Relaxed structures: Fm-3m Au(111) on Fm-3m Mg2Sn(111)

19 cells of Au(111) on 7 of Mg2Sn(111), with [5-3-2] along [2-31]; the film is strained by −0.5% and −0.5% in the plane and +0.8% along its normal. The learned potential PET-MAD placed the film on the substrate, for up to three pairs of terminations. DFT then relaxed up to 6 Å on each side of the interface, with the rest of the substrate held and the rest of the film rigid, and the same atoms of each slab alone.

The interface (Au95Mg84Sn42), relaxed in r2SCAN+rVV10:
221
Lattice="-2.382 12.3774 0 -9.5282 -8.2516 0 0 0 46.08" pbc="T T F"
Mg -7.144 -4.127 6.563
Mg -9.526 -0.001 6.563
Mg -4.762 -0.001 6.563
Mg -11.908 4.125 6.563
Mg -7.144 4.125 6.563
Mg -2.38 4.125 6.563
Mg -4.762 8.251 6.563
Sn -9.528 -2.752 7.213
Sn -4.764 -2.752 7.213
Sn -7.147 1.374 7.213
Sn -2.382 1.374 7.213
Sn -9.528 5.499 7.213
Sn -4.765 5.5 7.213
Sn -2.382 9.625 7.213
Mg -9.525 -5.503 8.301
Mg -7.143 -1.377 8.301
Mg -2.379 -1.377 8.301
Mg -9.525 2.749 8.301
Mg -4.761 2.749 8.301
Mg -7.143 6.875 8.301
Mg -2.379 6.875 8.301
Mg -9.525 -2.752 10.185
Mg -4.761 -2.752 10.185
Mg -7.143 1.374 10.185
Mg -2.379 1.374 10.185
Mg -9.525 5.5 10.185
Mg -4.761 5.5 10.185
Mg -2.379 9.626 10.185
Sn -9.528 -5.501 11.191
Sn -7.146 -1.375 11.191
Sn -2.382 -1.375 11.191
Sn -9.528 2.751 11.191
Sn -4.764 2.75 11.191
Sn -7.146 6.876 11.191
Sn -2.382 6.876 11.191
Mg -7.146 -4.126 12.164
Mg -9.528 0 12.164
Mg -4.764 0 12.164
Mg 0 0 12.164
Mg -7.146 4.126 12.164
Mg -2.382 4.126 12.164
Mg -4.764 8.252 12.164
Mg -9.528 -5.501 14.108
Mg -7.146 -1.375 14.108
Mg -2.382 -1.375 14.108
Mg -9.528 2.751 14.108
Mg -4.764 2.75 14.108
Mg -7.146 6.876 14.108
Mg -2.382 6.876 14.108
Sn -7.146 -4.126 15.081
Sn -9.528 0 15.081
Sn -4.764 0 15.081
Sn 0 0 15.081
Sn -7.146 4.126 15.081
Sn -2.382 4.126 15.081
Sn -4.764 8.252 15.081
Mg -9.528 -2.751 16.053
Mg -4.764 -2.751 16.053
Mg -7.146 1.375 16.053
Mg -2.382 1.375 16.053
Mg -9.528 5.501 16.053
Mg -4.764 5.501 16.053
Mg -2.382 9.627 16.053
Mg -7.146 -4.126 17.998
Mg -9.528 0 17.998
Mg -4.764 0 17.998
Mg 0 0 17.998
Mg -7.146 4.126 17.998
Mg -2.382 4.126 17.998
Mg -4.764 8.252 17.998
Sn -9.528 -2.751 18.971
Sn -4.764 -2.751 18.971
Sn -7.146 1.375 18.971
Sn -2.382 1.375 18.971
Sn -9.528 5.501 18.971
Sn -4.764 5.501 18.971
Sn -2.382 9.627 18.971
Mg -9.528 -5.501 19.943
Mg -7.146 -1.375 19.943
Mg -2.382 -1.375 19.943
Mg -9.528 2.751 19.943
Mg -4.764 2.75 19.943
Mg -7.146 6.876 19.943
Mg -2.382 6.876 19.943
Mg -9.528 -2.751 21.888
Mg -4.764 -2.751 21.888
Mg -7.146 1.375 21.888
Mg -2.382 1.375 21.888
Mg -9.528 5.501 21.888
Mg -4.764 5.501 21.888
Mg -2.382 9.627 21.888
Sn -9.528 -5.501 22.861
Sn -7.146 -1.375 22.861
Sn -2.382 -1.375 22.861
Sn -9.528 2.751 22.861
Sn -4.764 2.75 22.861
Sn -7.146 6.876 22.861
Sn -2.382 6.876 22.861
Mg -4.764 8.251 23.741
Mg -7.144 -4.107 23.806
Mg -11.894 4.115 23.817
Mg -2.4 4.12 23.814
Mg -9.521 0 23.873
Mg -4.768 0.005 23.866
Mg -7.153 4.12 23.86
Mg -9.536 -5.503 25.8
Mg -7.162 -1.363 25.837
Mg -2.407 -1.359 25.788
Mg -4.766 2.727 25.835
Mg -9.51 2.752 25.84
Mg -7.145 6.844 25.778
Mg -2.355 6.897 25.789
Sn -4.769 8.258 26.611
Sn -7.156 -4.16 26.745
Sn -0.016 0.019 26.771
Sn -2.365 4.133 26.759
Sn -4.758 -0.056 26.887
Sn -9.568 0.023 26.913
Sn -7.096 4.147 26.874
Mg -4.766 -2.911 27.638
Mg -9.503 -2.781 27.631
Mg -2.382 1.401 27.627
Mg -9.535 5.473 27.629
Mg -4.631 5.597 27.642
Mg -7.126 1.372 27.653
Mg -2.527 9.694 27.652
Au -7.185 -3.111 29.444
Au -4.705 8.168 29.43
Au -3.218 3.435 29.481
Au -10.87 3.611 29.456
Au -9.343 -1.117 29.712
Au -3.842 0.553 29.711
Au -8.06 4.478 29.661
Au -1.667 -1.393 29.808
Au -6.565 -0.297 29.785
Au -8.749 1.666 29.812
Au -5.947 2.551 29.835
Au -2.599 6.207 29.778
Au -7.461 7.354 29.792
Au -9.99 -3.993 29.942
Au -1.034 1.445 29.918
Au -7.84 -5.889 29.964
Au -1.944 8.993 30.048
Au -4.406 -2.22 30.074
Au -5.379 5.37 30.075
Au -7.729 -1.542 32.12
Au -4.316 2.192 32.148
Au -9.269 3.289 32.11
Au -5.668 -3.472 32.244
Au -10.49 -2.339 32.221
Au -2.251 0.209 32.217
Au -7.114 1.304 32.227
Au -8.575 6.06 32.224
Au -3.145 7.771 32.241
Au -2.44 10.694 32.24
Au -8.977 -7.166 32.268
Au -8.366 -4.314 32.275
Au -4.994 -0.604 32.291
Au -9.827 0.439 32.3
Au -1.605 3.034 32.252
Au -6.515 4.097 32.296
Au -3.685 4.953 32.255
Au -5.874 7.025 32.25
Au -5.154 9.764 32.27
Au -9.492 -5.563 34.613
Au -6.734 -4.694 34.613
Au -8.865 -2.74 34.613
Au -6.107 -1.871 34.613
Au -3.349 -1.003 34.613
Au -0.591 -0.134 34.613
Au -8.238 0.083 34.613
Au -5.48 0.952 34.613
Au -2.722 1.82 34.613
Au -10.37 2.037 34.613
Au -7.611 2.906 34.613
Au -4.853 3.775 34.613
Au -2.095 4.643 34.613
Au -9.743 4.86 34.613
Au -6.985 5.729 34.613
Au -4.226 6.598 34.613
Au -1.468 7.466 34.613
Au -6.358 8.552 34.613
Au -3.6 9.421 34.613
Au -7.861 -5.93 37.005
Au -9.992 -3.976 37.005
Au -7.234 -3.107 37.005
Au -4.476 -2.239 37.005
Au -1.718 -1.37 37.005
Au -9.366 -1.153 37.005
Au -6.607 -0.284 37.005
Au -3.849 0.584 37.005
Au -1.091 1.453 37.005
Au -8.739 1.67 37.005
Au -5.981 2.538 37.005
Au -3.222 3.407 37.005
Au -10.87 3.624 37.005
Au -8.112 4.493 37.005
Au -5.354 5.361 37.005
Au -2.595 6.23 37.005
Au -7.485 7.316 37.005
Au -4.727 8.184 37.005
Au -1.969 9.053 37.005
Au -8.988 -7.161 39.456
Au -8.361 -4.338 39.456
Au -5.603 -3.469 39.456
Au -10.492 -2.383 39.456
Au -7.734 -1.515 39.456
Au -4.976 -0.646 39.456
Au -2.218 0.222 39.456
Au -9.865 0.44 39.456
Au -7.107 1.308 39.456
Au -4.349 2.177 39.456
Au -1.591 3.045 39.456
Au -9.238 3.263 39.456
Au -6.48 4.131 39.456
Au -3.722 5 39.456
Au -8.611 6.085 39.456
Au -5.853 6.954 39.456
Au -3.095 7.823 39.456
Au -5.227 9.777 39.456
Au -2.468 10.646 39.456

The strained slab of Fm-3m Au(111) alone (Au95), relaxed in r2SCAN+rVV10:
95
Lattice="-2.382 12.3774 0 -9.5282 -8.2516 0 0 0 23.04" pbc="T T F"
Au -7.84 -5.947 6.761
Au -9.971 -3.993 6.761
Au -7.213 -3.124 6.761
Au -4.454 -2.256 6.761
Au -1.696 -1.387 6.761
Au -9.344 -1.17 6.761
Au -6.586 -0.301 6.761
Au -3.828 0.567 6.761
Au -1.07 1.436 6.761
Au -8.717 1.653 6.761
Au -5.959 2.521 6.761
Au -3.201 3.39 6.762
Au -10.848 3.607 6.761
Au -8.091 4.476 6.761
Au -5.332 5.344 6.761
Au -2.574 6.213 6.761
Au -7.463 7.298 6.761
Au -4.705 8.167 6.761
Au -1.947 9.036 6.761
Au -8.979 -7.18 9.165
Au -8.352 -4.357 9.165
Au -5.595 -3.488 9.165
Au -10.484 -2.403 9.165
Au -7.726 -1.534 9.165
Au -4.968 -0.665 9.165
Au -2.209 0.203 9.165
Au -9.857 0.42 9.165
Au -7.099 1.289 9.165
Au -4.341 2.158 9.165
Au -1.582 3.026 9.165
Au -9.23 3.243 9.165
Au -6.472 4.112 9.165
Au -3.714 4.981 9.165
Au -8.603 6.066 9.165
Au -5.845 6.935 9.165
Au -3.087 7.804 9.165
Au -5.218 9.758 9.165
Au -2.46 10.626 9.165
Au -9.47 -5.585 11.526
Au -6.712 -4.716 11.526
Au -8.843 -2.762 11.526
Au -6.085 -1.893 11.526
Au -3.327 -1.024 11.526
Au -0.569 -0.156 11.526
Au -8.216 0.061 11.526
Au -5.458 0.93 11.526
Au -2.7 1.798 11.526
Au -10.348 2.016 11.526
Au -7.589 2.884 11.526
Au -4.831 3.753 11.526
Au -2.073 4.621 11.526
Au -9.721 4.839 11.526
Au -6.963 5.707 11.526
Au -4.204 6.576 11.526
Au -1.446 7.444 11.526
Au -6.336 8.53 11.526
Au -3.578 9.399 11.526
Au -7.839 -5.952 13.918
Au -9.97 -3.998 13.918
Au -7.212 -3.129 13.918
Au -4.454 -2.261 13.918
Au -1.696 -1.392 13.918
Au -9.344 -1.175 13.918
Au -6.585 -0.306 13.918
Au -3.827 0.562 13.918
Au -1.069 1.431 13.918
Au -8.717 1.648 13.918
Au -5.959 2.517 13.918
Au -3.2 3.385 13.918
Au -10.848 3.602 13.918
Au -8.09 4.471 13.918
Au -5.332 5.34 13.918
Au -2.573 6.208 13.918
Au -7.463 7.294 13.918
Au -4.705 8.163 13.918
Au -1.947 9.031 13.918
Au -8.966 -7.182 16.369
Au -8.339 -4.359 16.369
Au -5.581 -3.491 16.369
Au -10.47 -2.405 16.369
Au -7.712 -1.536 16.369
Au -4.954 -0.668 16.369
Au -2.196 0.201 16.369
Au -9.843 0.418 16.369
Au -7.085 1.286 16.369
Au -4.327 2.155 16.369
Au -1.569 3.024 16.369
Au -9.216 3.241 16.369
Au -6.458 4.109 16.369
Au -3.7 4.978 16.369
Au -8.589 6.064 16.369
Au -5.831 6.932 16.369
Au -3.073 7.801 16.369
Au -5.205 9.755 16.369
Au -2.446 10.624 16.369
